Relaxed structures from a DFT study of randomly placed Cu atoms on Al sites in CuAl (C2/m); 3.0 per 100 lattice sites, or 6% of the Al sites

They can include metastable forms, forms that only their symmetry keeps from distorting, and reference structures, such as a clean host or a free molecule. Many lattices were held, and may come from another functional. Learned potentials proposed many of the starting structures, and made any amorphous part.

A periodic cell (94 Al and 106 Cu atoms), relaxed in PBEsol with the lattice free:
200
Lattice="-1.8154 6.0643 11.0965 3.8974 12.1818 -5.568 -14.0769 2.0462 -5.6142" pbc="T T T"
Al -9.992 10.013 -8.598
Al -10.067 14.291 -8.635
Al -8.188 12.213 -8.187
Cu -11.866 10.176 -6.952
Cu -10.246 16.251 -6.961
Cu -11.874 6.105 -6.924
Cu -10.252 8.104 -6.903
Cu -4.291 10.145 -6.914
Cu -10.259 12.188 -6.932
Cu -5.916 12.17 -6.894
Cu -4.274 14.205 -6.911
Al -9.521 10.149 -5.66
Al -9.535 14.216 -5.654
Al -12.625 4.079 -5.585
Al -12.62 8.137 -5.606
Cu -8.087 8.127 -5.635
Cu -2.111 10.151 -5.588
Cu -8.092 12.187 -5.591
Al -3.549 12.176 -5.625
Al -6.649 14.213 -5.579
Cu -2.103 14.207 -5.593
Cu -8.091 16.24 -5.609
Al -9.52 6.102 -5.537
Al -3.564 8.125 -5.523
Al -6.659 10.149 -5.528
Al -0.654 12.179 -5.539
Cu -11.891 2.043 -4.311
Cu -10.279 4.061 -4.329
Cu -11.903 6.105 -4.329
Cu -4.303 6.082 -4.321
Cu -10.292 8.146 -4.336
Cu -5.93 8.124 -4.28
Cu 0.073 10.15 -4.256
Cu -11.898 10.163 -4.323
Cu -4.315 10.166 -4.309
Cu -10.272 12.186 -4.327
Cu -5.922 12.187 -4.29
Cu 1.699 12.203 -4.305
Cu -11.907 14.212 -4.32
Cu -4.297 14.213 -4.31
Cu -10.287 16.242 -4.34
Al -8.042 4.199 -3.068
Al -8.067 8.033 -3.08
Al -2.071 10.052 -3.052
Al -2.062 6.204 -3.044
Al 2.121 10.135 -2.979
Al -7.965 12.146 -2.966
Al -2.02 14.193 -3.031
Al -8.01 16.212 -3.043
Al -10.027 2.048 -2.828
Al -4.038 4.076 -2.811
Cu -10.028 6.096 -2.831
Cu -4.044 8.12 -2.807
Al -10.036 10.147 -2.82
Al -4.061 12.166 -2.805
Al -10.047 14.207 -2.818
Al 1.93 14.207 -2.797
Al -4.055 16.235 -2.825
Al -6.097 2.067 -2.592
Al -12 4.185 -2.591
Al -6.011 6.197 -2.559
Al -12.016 8.02 -2.602
Al -0.051 8.148 -2.567
Al -6.051 10.024 -2.559
Al -0.085 12.115 -2.591
Al -12.08 12.177 -2.634
Al -6.089 14.191 -2.581
Al -12.073 16.262 -2.604
Cu -9.827 12.18 -1.356
Cu -2.176 12.181 -1.35
Cu -2.181 16.238 -1.353
Cu -8.174 18.267 -1.364
Cu -3.811 2.034 -1.302
Cu -9.769 4.04 -1.326
Cu -2.174 4.061 -1.337
Cu -8.152 6.095 -1.343
Cu -3.777 6.073 -1.295
Cu -9.786 8.14 -1.34
Cu -2.164 8.119 -1.331
Cu -8.171 10.169 -1.338
Cu -3.789 10.171 -1.301
Cu 2.195 12.162 -1.334
Cu -8.182 14.185 -1.338
Cu -3.81 14.201 -1.311
Cu -9.809 16.241 -1.347
Al -10.54 6.076 -0.16
Al -1.442 2.035 -0.052
Al -7.435 4.059 -0.078
Al -13.432 6.089 -0.102
Al -1.429 6.091 -0.067
Cu -11.993 8.107 -0.053
Al -7.435 8.122 -0.072
Al -4.535 8.12 -0.114
Al -13.422 10.143 -0.11
Al -1.438 10.145 -0.081
Cu -11.999 12.171 -0.058
Al -1.442 14.203 -0.064
Cu -12.004 16.223 -0.062
Al -7.441 16.231 -0.071
Al -10.667 18.28 -0.066
Cu -0.006 0.034 0.006
Al -4.558 4.062 0.007
Cu 0.003 4.062 -0.024
Cu -5.991 6.09 -0.023
Cu 0.013 8.12 -0.026
Cu -5.995 10.117 -0.038
Al 1.458 10.144 -0.034
Cu -7.405 12.177 0.002
Al -4.662 12.172 0.008
Cu 0.006 12.17 -0.039
Cu -5.998 14.232 -0.041
Al 1.442 14.197 0.016
Al -4.556 16.237 -0.011
Cu -0.005 16.232 -0.011
Al -10.546 10.128 0.062
Al -10.554 14.217 0.068
Cu -9.774 12.169 1.12
Cu -9.811 8.042 1.199
Cu -14.172 8.123 1.225
Cu -8.183 10.14 1.217
Cu -2.204 12.169 1.234
Cu -8.183 14.206 1.215
Cu -2.193 16.234 1.248
Cu -9.799 16.3 1.18
Cu -8.187 18.265 1.222
Cu -3.831 2.036 1.296
Cu -9.825 4.066 1.267
Cu -2.2 4.064 1.253
Cu -8.183 6.086 1.251
Cu -3.828 6.101 1.287
Cu -2.189 8.112 1.251
Cu -3.827 10.135 1.277
Cu -3.826 14.195 1.277
Al 0.063 4.053 2.522
Al -5.929 6.109 2.52
Al 0.092 8.077 2.537
Al -11.827 8.241 2.522
Al -5.956 10.17 2.482
Al 0.073 12.181 2.527
Al -5.953 14.171 2.493
Al -5.934 18.232 2.501
Al -11.728 12.165 2.559
Al 0.092 16.225 2.6
Al -13.901 6.097 2.699
Al -1.948 10.137 2.738
Al -13.917 10.158 2.707
Al -13.91 14.185 2.682
Al -1.966 18.253 2.747
Al -1.96 6.084 2.76
Al -8.065 8.186 2.774
Al -8.113 12.171 2.757
Al -1.956 14.198 2.751
Al -8.078 16.151 2.776
Al -10.01 6.08 2.923
Cu -9.99 10.141 2.853
Cu -9.986 14.181 2.851
Al -3.989 4.064 2.982
Al -3.999 8.129 2.953
Al -3.996 12.163 2.96
Al -4 16.211 2.959
Cu -7.721 6.093 4.223
Cu -0.072 6.073 4.216
Cu -13.691 8.107 4.197
Cu -6.098 8.11 4.186
Cu -0.091 10.128 4.221
Cu -12.067 10.168 4.202
Cu -7.7 10.158 4.24
Cu -6.107 12.178 4.177
Cu -7.699 14.177 4.241
Cu -0.098 14.197 4.233
Cu -0.1 18.246 4.222
Cu -1.712 4.049 4.27
Cu -1.711 8.103 4.254
Cu -1.719 12.158 4.251
Cu -1.734 16.22 4.258
Al -11.327 8.122 5.448
Cu -9.897 6.083 5.508
Al -5.351 6.082 5.487
Cu -3.909 8.106 5.522
Cu -9.897 10.142 5.467
Al -5.358 10.139 5.457
Cu -3.917 12.165 5.509
Al 0.65 12.156 5.491
Cu 0.635 16.222 5.519
Al -2.459 6.078 5.581
Al -8.464 8.119 5.557
Al -2.467 10.132 5.566
Al -8.473 12.165 5.563
Al -2.465 14.19 5.568
Cu -7.729 6.082 6.836
Cu -6.1 8.107 6.797
Cu -7.74 10.136 6.838
Cu -0.087 10.124 6.828
Cu -0.105 14.158 6.802
Cu -1.735 4.046 6.872
Cu -1.73 8.102 6.857
Cu -1.748 12.153 6.856
Al -3.828 8.092 8.086
Al -1.908 10.154 8.518
Al -1.891 6.062 8.567

A periodic cell (94 Al and 106 Cu atoms), relaxed in PBEsol with the lattice free:
200
Lattice="9.8607 -6.0789 -5.5441 -3.8933 -12.147 5.5471 -10.1431 -2.0413 -11.1946" pbc="T T T"
Al -0.203 -8.161 -14.197
Al -2.266 -10.14 -13.946
Al -4.333 -7.994 -13.791
Cu -0.365 -10.162 -12.483
Cu -2.01 -8.107 -12.501
Cu -0.383 -6.087 -12.483
Cu -6.342 -4.017 -12.459
Cu -1.981 -12.169 -12.447
Al -5.6 -6.091 -11.344
Cu -4.18 -16.195 -11.2
Al -5.616 -14.196 -11.242
Cu -4.17 -12.17 -11.183
Al -5.601 -10.15 -11.223
Cu 1.798 -10.146 -11.161
Cu -4.164 -8.114 -11.194
Al 0.351 -8.12 -11.212
Al -2.726 -6.087 -11.191
Cu 1.802 -6.114 -11.17
Al -8.704 -4.068 -11.178
Al -2.842 -18.244 -11.139
Al -2.73 -14.194 -11.117
Al 0.346 -12.17 -11.069
Al -2.728 -10.132 -11.131
Al 3.238 -8.121 -11.103
Cu -6.371 -16.186 -9.924
Cu -1.993 -16.227 -9.865
Cu -7.995 -14.17 -9.901
Cu -0.397 -14.209 -9.859
Cu -6.371 -12.161 -9.916
Cu -2.008 -12.156 -9.866
Cu -7.986 -10.148 -9.886
Cu -0.4 -10.117 -9.887
Cu -6.343 -8.105 -9.912
Cu -2.005 -8.101 -9.866
Cu -7.972 -6.093 -9.873
Cu -0.383 -6.075 -9.903
Cu -6.338 -4.077 -9.908
Al -6.004 -18.235 -8.576
Al -4.074 -16.142 -8.642
Al 1.823 -14.104 -8.589
Al -4.119 -12.157 -8.637
Al 1.826 -10.224 -8.594
Al -10.072 -10.128 -8.632
Al -4.075 -8.146 -8.609
Al -10.063 -6.088 -8.629
Al 1.877 -6.084 -8.62
Al -4.086 -4.055 -8.617
Al -6.155 -14.193 -8.401
Cu -0.136 -12.154 -8.371
Al -6.126 -10.134 -8.397
Al -0.144 -8.112 -8.379
Al -6.08 -6.096 -8.423
Al 5.827 -6.081 -8.35
Al -6.119 -2.042 -8.382
Al -2.192 -18.259 -8.168
Al -8.209 -16.365 -8.231
Al -0.266 -16.199 -8.228
Al -8.155 -12.159 -8.192
Al -8.133 -8.109 -8.178
Al -2.164 -6.094 -8.165
Al -8.126 -4.084 -8.176
Al -2.108 -14.042 -8.112
Al -2.112 -10.242 -8.13
Al 3.79 -8.124 -8.142
Cu 0.094 -18.26 -6.863
Cu -5.886 -16.223 -6.945
Cu 1.704 -16.202 -6.874
Cu -11.858 -14.182 -6.923
Cu -4.256 -14.185 -6.94
Cu -10.236 -12.151 -6.931
Cu -5.887 -12.155 -6.89
Cu 1.72 -12.142 -6.863
Cu -11.857 -10.142 -6.902
Cu -4.242 -10.13 -6.929
Cu 0.102 -10.11 -6.858
Cu -10.222 -8.099 -6.927
Cu -5.875 -8.111 -6.878
Cu 1.716 -8.125 -6.893
Cu -4.246 -6.092 -6.91
Cu 0.093 -6.082 -6.869
Cu -5.872 -4.071 -6.878
Cu 1.724 -4.061 -6.915
Cu -4.244 -2.046 -6.913
Cu 0.13 -14.178 -6.835
Cu 6.062 -8.106 -6.841
Cu 7.685 -6.07 -6.849
Al -3.428 -16.207 -5.676
Al -0.638 -12.15 -5.657
Cu -8.054 -16.208 -5.645
Cu -0.653 -16.209 -5.601
Al -9.494 -14.173 -5.65
Al -6.617 -14.185 -5.588
Cu -2.084 -14.159 -5.593
Al 2.543 -14.183 -5.627
Cu -8.064 -12.151 -5.611
Al -3.533 -12.155 -5.638
Cu 3.892 -12.135 -5.575
Al -9.511 -10.13 -5.614
Al -6.618 -10.13 -5.562
Cu -2.096 -10.127 -5.577
Cu -8.062 -8.111 -5.606
Al -3.537 -8.11 -5.588
Cu 3.881 -8.106 -5.583
Al 8.415 -8.107 -5.584
Al -6.617 -6.088 -5.567
Cu -2.086 -6.089 -5.582
Al 2.451 -6.083 -5.646
Al -3.525 -4.068 -5.617
Cu -2.08 -2.035 -5.581
Al 2.431 -10.129 -5.494
Al 5.325 -10.13 -5.519
Al -0.641 -8.103 -5.534
Al 5.32 -6.073 -5.523
Al -0.643 -4.06 -5.543
Cu 0.08 -18.227 -4.302
Cu -5.894 -16.215 -4.321
Cu 1.715 -16.2 -4.316
Cu -11.864 -14.189 -4.331
Cu -4.274 -14.188 -4.345
Cu 0.085 -14.177 -4.304
Cu -10.255 -12.154 -4.328
Cu -5.903 -12.158 -4.282
Cu 1.688 -12.177 -4.311
Cu -4.283 -10.122 -4.296
Cu 0.069 -10.141 -4.285
Cu 7.681 -10.13 -4.273
Cu -5.907 -8.105 -4.258
Cu 1.7 -8.077 -4.291
Cu -4.269 -6.093 -4.289
Cu 7.663 -6.106 -4.274
Cu -5.908 -4.061 -4.267
Cu 1.687 -4.053 -4.345
Cu -4.266 -2.039 -4.309
Cu 6.042 -12.163 -4.246
Cu 6.03 -8.102 -4.238
Cu 0.093 -6.083 -4.245
Al -1.996 -14.155 -3.058
Al 3.993 -16.203 -2.964
Al -8.002 -12.127 -3.048
Al 3.912 -12.072 -3.041
Al -2.025 -10.102 -3.029
Al 3.927 -8.203 -3.018
Al -2 -6.124 -3.012
Cu 3.969 -4.058 -2.951
Al -2 -2.026 -3.012
Al 2.07 -6.013 -2.856
Al -4.028 -16.201 -2.844
Al 1.943 -14.178 -2.808
Al -4.033 -12.153 -2.808
Al 7.898 -12.161 -2.756
Cu 1.941 -10.129 -2.799
Al -4.026 -4.062 -2.801
Al 2.062 -2.098 -2.843
Al -0.111 -16.202 -2.663
Al -4.132 -8.105 -2.663
Al -6.052 -14.177 -2.605
Al 5.844 -14.162 -2.609
Al -0.04 -12.07 -2.582
Al -6.076 -10.134 -2.564
Al -0.021 -8.187 -2.552
Al -6.055 -6.063 -2.558
Al -0.056 -4.068 -2.563
Al 5.897 -10.144 -2.544
Cu 2.156 -16.205 -1.309
Cu -3.791 -14.185 -1.313
Cu 3.792 -14.199 -1.295
Cu -2.153 -12.157 -1.349
Cu 2.191 -12.169 -1.294
Cu -3.786 -10.151 -1.279
Cu 3.803 -10.134 -1.3
Cu -2.152 -8.108 -1.326
Cu 2.19 -8.082 -1.298
Cu -3.776 -6.061 -1.275
Cu 3.797 -6.119 -1.267
Cu -2.156 -4.05 -1.331
Cu 2.185 -4.049 -1.262
Al -1.433 -14.181 -0.091
Al -7.421 -12.156 -0.078
Al 1.445 -10.122 -0.104
Cu -0.013 -16.203 -0.031
Cu 4.531 -16.206 0.013
Al 1.433 -14.178 0.022
Al -4.527 -12.159 0.026
Cu -0.004 -12.149 -0.012
Cu -5.963 -10.153 -0.012
Al -1.451 -10.13 -0.042
Cu -4.529 -8.1 -0.031
Cu 0.005 -8.101 0
Al -1.448 -6.083 -0.04
Al 1.44 -6.076 0.008
Cu 0.002 -4.055 0
Cu -0.007 -0.028 0
Cu 2.175 -16.2 1.244
Cu -3.797 -14.177 1.306
Cu -2.173 -12.165 1.278
Cu -3.807 -10.116 1.282
Cu -2.183 -8.1 1.261
Al 0.09 -12.143 2.565
Al -1.966 -10.116 2.781
Al -3.964 -12.159 3.006

A periodic cell (94 Al and 106 Cu atoms), relaxed in PBEsol with the lattice free:
200
Lattice="8.0473 8.0854 5.6125 7.797 -0.0024 -11.1687 -8.0697 12.1582 -5.6237" pbc="T T T"
Al -0.261 12.26 -14.213
Al 3.748 8.107 -13.961
Al 3.759 12.148 -13.975
Al 1.717 10.157 -13.765
Al 1.731 14.175 -13.733
Cu 5.633 4.03 -12.493
Cu 3.99 6.07 -12.465
Cu 5.617 8.114 -12.48
Cu -0.36 10.144 -12.517
Cu 5.616 12.132 -12.486
Cu -1.995 12.159 -12.479
Cu 3.991 14.18 -12.458
Cu 5.615 16.198 -12.503
Cu 3.988 10.127 -12.45
Cu 7.788 4.042 -11.169
Cu 1.809 6.079 -11.182
Al 6.336 6.071 -11.203
Al 0.364 8.105 -11.231
Cu 1.796 10.132 -11.202
Cu 1.807 14.169 -11.19
Al 6.333 14.169 -11.203
Al 6.326 18.223 -11.197
Al 6.341 2.021 -11.068
Al 3.254 8.104 -11.14
Cu 6.356 10.121 -11.123
Al 3.247 12.148 -11.144
Al 0.338 12.157 -11.116
Al 3.228 16.205 -11.141
Cu 5.584 4.06 -9.887
Cu 3.977 6.074 -9.859
Cu 5.583 8.099 -9.912
Cu -0.401 10.11 -9.924
Cu 3.97 10.125 -9.888
Cu 5.576 12.147 -9.923
Cu -2.001 12.179 -9.916
Cu -0.375 14.203 -9.912
Cu 3.951 14.181 -9.851
Cu 5.592 16.189 -9.877
Cu 3.967 18.224 -9.88
Al 1.822 10.222 -8.661
Al 7.782 12.015 -8.655
Al -4.1 12.182 -8.677
Al 7.798 3.941 -8.597
Al 1.922 6.077 -8.598
Al 7.79 8.214 -8.648
Al 1.854 14.037 -8.625
Al 7.85 16.188 -8.602
Al 11.807 4.039 -8.354
Al 5.83 6.074 -8.377
Al -0.133 8.112 -8.4
Al 11.803 8.092 -8.353
Cu 5.837 10.122 -8.392
Cu -0.143 12.146 -8.405
Al 11.809 12.13 -8.361
Al 5.808 14.155 -8.381
Al 5.816 18.232 -8.376
Cu 5.824 2.025 -8.349
Al 9.762 6.074 -8.152
Al 3.861 8.223 -8.163
Al -2.102 10.256 -8.159
Al -2.127 14.118 -8.222
Al 9.765 14.129 -8.151
Al 3.708 16.285 -8.201
Al 3.889 3.933 -8.109
Al 9.802 10.114 -8.127
Al 3.882 12.032 -8.141
Cu -4.233 10.133 -6.952
Cu 1.745 4.047 -6.921
Cu 0.099 6.078 -6.887
Cu 7.7 6.065 -6.915
Cu 12.048 6.067 -6.852
Cu 1.745 8.1 -6.938
Cu 6.091 8.079 -6.871
Cu 13.685 8.101 -6.876
Cu 0.115 10.107 -6.875
Cu 7.701 10.117 -6.89
Cu 1.739 12.137 -6.917
Cu -5.879 12.155 -6.899
Cu 6.097 12.157 -6.865
Cu 0.094 14.189 -6.918
Cu 7.688 14.169 -6.908
Cu 1.696 16.15 -6.868
Cu 6.042 16.195 -6.892
Cu 7.689 1.999 -6.848
Cu 6.092 4.046 -6.837
Cu 12.061 10.108 -6.832
Al 2.446 18.222 -5.758
Al 8.434 8.085 -5.65
Al 5.353 10.114 -5.671
Al -0.637 12.153 -5.703
Al 2.58 2.037 -5.622
Cu 5.329 2.032 -5.613
Al 8.428 4.039 -5.64
Cu 3.907 4.084 -5.572
Cu -2.085 6.079 -5.6
Al 2.454 6.077 -5.63
Cu 9.866 6.062 -5.558
Al -3.525 8.109 -5.638
Al -0.644 8.107 -5.569
Cu 3.897 8.099 -5.589
Cu -2.089 10.131 -5.582
Al 2.453 10.118 -5.633
Cu 9.865 10.115 -5.569
Cu 3.894 12.133 -5.581
Al 8.423 12.138 -5.625
Al -3.528 12.154 -5.642
Cu -2.092 14.174 -5.62
Al 2.453 14.154 -5.63
Al 5.33 14.162 -5.554
Al -0.657 16.192 -5.607
Cu 3.882 16.187 -5.599
Cu 3.885 20.225 -5.602
Al 5.349 6.073 -5.541
Al 11.293 8.08 -5.507
Al 11.302 12.135 -5.518
Al 5.315 18.222 -5.549
Cu 1.709 4.043 -4.321
Cu 6.084 4.029 -4.257
Cu 0.074 6.08 -4.267
Cu 7.67 6.074 -4.337
Cu 1.703 8.1 -4.313
Cu 6.065 8.11 -4.25
Cu 13.639 8.078 -4.26
Cu -4.276 10.132 -4.326
Cu 0.063 10.142 -4.277
Cu 7.682 10.105 -4.294
Cu 1.693 12.144 -4.317
Cu 6.047 12.122 -4.261
Cu -5.927 12.159 -4.269
Cu -4.283 14.177 -4.337
Cu 0.064 14.16 -4.292
Cu 7.68 14.16 -4.293
Cu 1.705 16.202 -4.315
Cu 6.047 16.189 -4.27
Cu 0.063 18.219 -4.286
Cu 12.027 10.101 -4.249
Al 3.99 4.012 -3.029
Al -2.016 6.087 -3.021
Al 3.965 8.089 -3.018
Al -1.999 10.126 -2.967
Al 9.944 10.12 -3
Al 3.958 12.135 -3.015
Al -2.027 14.165 -3.041
Al 3.974 16.217 -3.02
Al 8.054 4.1 -2.855
Cu 9.958 6.071 -2.924
Al 1.95 2.023 -2.8
Al 1.951 6.07 -2.799
Al 8.036 8.024 -2.845
Al 1.932 10.121 -2.793
Al 7.925 12.135 -2.789
Al 1.935 14.168 -2.805
Al 1.96 18.227 -2.837
Al -0.075 4.049 -2.572
Al 5.921 6.05 -2.564
Al -0.084 8.108 -2.555
Al 5.901 10.09 -2.566
Al -0.095 12.142 -2.571
Al 5.89 14.165 -2.564
Al -0.09 16.198 -2.587
Al 11.851 8.07 -2.539
Cu 3.829 2.019 -1.33
Cu 2.185 4.046 -1.279
Cu 3.817 6.066 -1.326
Cu 8.153 6.066 -1.257
Cu 2.177 8.104 -1.267
Cu 9.776 8.142 -1.261
Cu 3.804 10.118 -1.32
Cu 8.154 10.114 -1.271
Cu 2.171 12.137 -1.27
Cu 3.801 14.168 -1.322
Cu 2.169 16.198 -1.293
Cu -0.001 0.002 0
Al 1.439 2.021 0.034
Al 4.531 4.041 -0.022
Al 1.434 6.069 0.038
Cu 5.97 6.065 0.01
Cu -0.016 8.069 -0.009
Al 4.525 8.091 -0.021
Al 7.408 8.089 0.019
Al 1.314 10.122 0.043
Cu 5.966 10.115 0.01
Al 4.522 12.142 -0.022
Al 7.41 12.138 0.042
Cu -0.021 12.175 -0.015
Al 1.424 14.17 0.031
Cu -0.017 16.199 -0.01
Al 1.421 18.223 0.016
Cu 2.134 4.042 1.349
Cu 3.783 6.066 1.294
Cu 2.139 8.102 1.334
Cu 9.759 8.086 1.285
Cu 3.767 10.116 1.273
Cu 8.129 10.109 1.335
Cu 2.134 12.136 1.335
Cu 3.775 14.168 1.293
Cu 2.144 16.197 1.324
Al 6.04 6.067 2.583
Al 6.042 10.111 2.591
Al 7.981 8.082 3.04
